Relaxed surfaces of RhBO3 (R-3c)

Miller indices refer to the conventional cell with roughly a = 4.6 Å, c = 14.5 Å. A slab's termination, or an adsorbate's site, needn't be the most stable one. Unless it was free, the lattice is the bulk crystal's, which may come from another functional.

A (10-14) slab with H2O added as an adsorbate (12 B, 2 H, 37 O and 12 Rh atoms), relaxed in r2SCAN with the first 20 atoms held:
63
Lattice="4.6507 7.2101 0 -4.6507 7.2101 0 0 0 21.3008" pbc="T T F"
O 0.697 1.491 5.949
O -0.708 5.097 5.948
O 0.697 8.701 5.949
O -0.708 12.306 5.948
O -1.373 2.439 6.632
O -3.289 6.044 6.632
O 1.362 6.044 6.632
O -1.372 9.649 6.633
B 0.027 2.393 6.685
B -0.037 5.998 6.685
B 0.027 9.603 6.685
B -0.037 13.208 6.685
Rh -2.295 4.241 6.775
Rh 2.356 4.241 6.775
Rh -2.366 7.846 6.775
Rh 2.285 7.846 6.775
O 0.684 3.282 7.528
O -0.695 6.887 7.528
O 3.956 6.887 7.528
O 0.684 10.492 7.528
O -1.648 4.524 8.619
O -3.014 8.129 8.619
O 1.632 8.127 8.619
O -1.647 11.723 8.618
O -0.953 1.805 9.396
Rh -0.007 3.611 9.394
B -2.353 5.411 9.401
O 0.947 5.414 9.392
B 2.315 5.423 9.398
Rh -0.007 7.211 9.399
Rh 4.644 7.208 9.395
B -2.312 9.017 9.396
O -0.953 9.016 9.405
B 2.339 9.011 9.403
Rh -0.008 10.819 9.399
O 0.939 12.619 9.399
O 1.628 2.691 10.178
O -1.648 6.298 10.185
O 3.01 6.301 10.178
O 1.629 9.896 10.185
O -0.719 3.94 11.265
O -3.976 7.531 11.279
O 0.661 7.547 11.282
O -0.696 11.136 11.277
Rh -2.316 6.588 12.028
Rh -2.379 10.196 12.018
Rh 2.277 10.198 12.027
B 0.014 1.219 12.114
B -0.053 4.809 12.111
O 1.338 4.777 12.136
Rh 2.323 6.588 12.067
B 0.002 8.453 12.095
B -0.056 12.043 12.117
O -1.39 8.398 12.169
O 3.269 8.392 12.16
O 1.35 11.998 12.169
O 0.685 2.129 12.844
O -0.719 5.696 12.887
O 0.686 9.323 12.874
O -0.718 12.928 12.868
H 0.631 6.446 13.829
O 1.522 6.87 13.947
H 1.34 7.832 13.977

A (10-14) slab with NH3 added as an adsorbate (12 B, 3 H, 1 N, 36 O and 12 Rh atoms), relaxed in r2SCAN with the first 20 atoms held:
64
Lattice="4.6507 7.2101 0 -4.6507 7.2101 0 0 0 21.3008" pbc="T T F"
O 0.697 1.491 5.949
O -0.708 5.097 5.948
O 0.697 8.701 5.949
O -0.708 12.306 5.948
O -1.373 2.439 6.632
O -3.289 6.044 6.632
O 1.362 6.044 6.632
O -1.372 9.649 6.633
B 0.027 2.393 6.685
B -0.037 5.998 6.685
B 0.027 9.603 6.685
B -0.037 13.208 6.685
Rh -2.295 4.241 6.775
Rh 2.356 4.241 6.775
Rh -2.366 7.846 6.775
Rh 2.285 7.846 6.775
O 0.684 3.282 7.528
O -0.695 6.887 7.528
O 3.956 6.887 7.528
O 0.684 10.492 7.528
O -1.65 4.509 8.616
O -3.024 8.132 8.616
O 1.639 8.13 8.619
O -1.648 11.733 8.619
O -0.952 1.807 9.41
Rh -0.01 3.611 9.397
B -2.335 5.428 9.39
O 0.938 5.411 9.395
B 2.296 5.411 9.398
Rh -0.01 7.21 9.39
Rh 4.646 7.21 9.404
B -2.314 9.011 9.401
O -0.956 9.016 9.397
B 2.34 9.018 9.398
Rh -0.006 10.821 9.395
O 0.946 12.621 9.394
O 1.626 2.686 10.183
O -1.651 6.317 10.158
O 3.002 6.295 10.184
O 1.626 9.899 10.18
O -0.71 3.947 11.27
O -3.986 7.54 11.3
O 0.666 7.53 11.281
O -0.711 11.144 11.266
Rh 2.332 6.587 12.025
Rh -2.377 10.203 12.022
Rh 2.274 10.195 12.02
B 0.005 1.241 12.107
B -0.06 4.829 12.123
Rh -2.323 6.59 12.092
B 0.016 8.431 12.117
B -0.061 12.02 12.12
O 1.344 4.79 12.163
O -1.379 8.399 12.175
O 3.26 8.394 12.177
O 1.333 11.987 12.166
O 0.672 2.141 12.863
O -0.721 5.695 12.909
O 0.695 9.328 12.859
O -0.747 12.892 12.891
N -2.967 6.845 13.991
H -3.889 6.403 14.054
H -3.057 7.839 14.191
H -2.298 6.4 14.611

A (10-14) slab (12 B, 36 O and 12 Rh atoms), relaxed in r2SCAN with the first 20 atoms held:
60
Lattice="4.6507 7.2101 0 -4.6507 7.2101 0 0 0 21.3008" pbc="T T F"
O 0.697 1.491 5.949
O -0.708 5.097 5.948
O 0.697 8.701 5.949
O -0.708 12.306 5.948
O -1.373 2.439 6.632
O -3.289 6.044 6.632
O 1.362 6.044 6.632
O -1.372 9.649 6.633
B 0.027 2.393 6.685
B -0.037 5.998 6.685
B 0.027 9.603 6.685
B -0.037 13.208 6.685
Rh -2.295 4.241 6.775
Rh 2.356 4.241 6.775
Rh -2.366 7.846 6.775
Rh 2.285 7.846 6.775
O 0.684 3.282 7.528
O -0.695 6.887 7.528
O 3.956 6.887 7.528
O 0.684 10.492 7.528
O -1.646 4.522 8.62
O -3.015 8.125 8.62
O 1.636 8.125 8.62
O -1.646 11.731 8.62
O -0.952 1.805 9.4
Rh -0.006 3.608 9.4
B -2.351 5.41 9.4
O 0.941 5.41 9.4
B 2.3 5.41 9.4
Rh -0.005 7.212 9.4
Rh 4.645 7.212 9.4
B -2.311 9.015 9.4
O -0.952 9.015 9.4
B 2.34 9.015 9.399
Rh -0.006 10.817 9.4
O 0.941 12.62 9.4
O 1.635 2.694 10.179
O -1.647 6.3 10.18
O 3.004 6.299 10.18
O 1.635 9.904 10.179
O -0.696 3.933 11.271
O -3.966 7.538 11.272
O 0.684 7.537 11.272
O -0.695 11.142 11.272
Rh -2.295 6.578 12.025
Rh 2.355 6.579 12.024
Rh -2.367 10.184 12.024
Rh 2.284 10.184 12.024
B 0.026 1.217 12.114
B -0.039 4.822 12.115
B 0.026 8.427 12.115
B -0.038 12.031 12.115
O 1.361 4.776 12.167
O -1.373 8.381 12.169
O 3.278 8.38 12.167
O 1.362 11.985 12.167
O 0.696 2.119 12.85
O -0.709 5.723 12.853
O 0.697 9.328 12.851
O -0.708 12.933 12.851
